Relaxed point defects in InTeZnSb (R3m)

Each is one defect in a periodic cell, named by the atoms that it adds and removes. Nearby atoms may have rearranged, and its site needn't be the most stable one. Unless it was free, the lattice is the bulk crystal's, which may come from another functional.

One interstitial H atom (HIn8Sb8Te8Zn8), relaxed in r2SCAN+rVV10 with the lattice free:
33
Lattice="-4.3846 -7.7206 -0.0209 -8.8787 0.0632 -0.0207 -0.1795 20.6527 -14.5813" pbc="T T T"
In -5.05 12.651 -14.358
H -6.58 11.769 -13.449
Te -6.665 9.032 -11.806
Te -11.114 9.151 -11.773
Te -8.993 13.064 -11.806
Zn -6.681 11.711 -11.742
Te -4.341 13.061 -11.618
Zn -4.457 7.805 -10.882
Zn -8.89 7.892 -10.859
Zn -11.092 11.707 -10.859
Sb -6.769 11.66 -8.637
Sb -4.443 7.814 -8.278
Sb -8.941 7.858 -8.259
Sb -2.269 11.616 -8.238
In -9.016 2.714 -7.374
In -11.146 6.403 -7.374
In -13.25 2.729 -7.283
In -6.704 6.508 -7.343
Te -6.637 -1.273 -4.524
Te -11.077 -1.206 -4.503
Te -8.915 2.672 -4.523
Te -4.484 2.6 -4.432
Zn -8.855 -2.523 -3.671
Zn -4.428 -2.556 -3.605
Zn -6.736 1.3 -3.627
Zn -2.228 1.314 -3.65
Sb -8.854 -2.628 -1.065
Sb -4.324 -2.497 -0.993
Sb -7.004 1.145 -1.025
Sb -2.318 1.367 -1.043
In -9.003 -7.604 -0.069
In -11.087 -3.995 -0.069
In -6.569 -3.793 -0.02
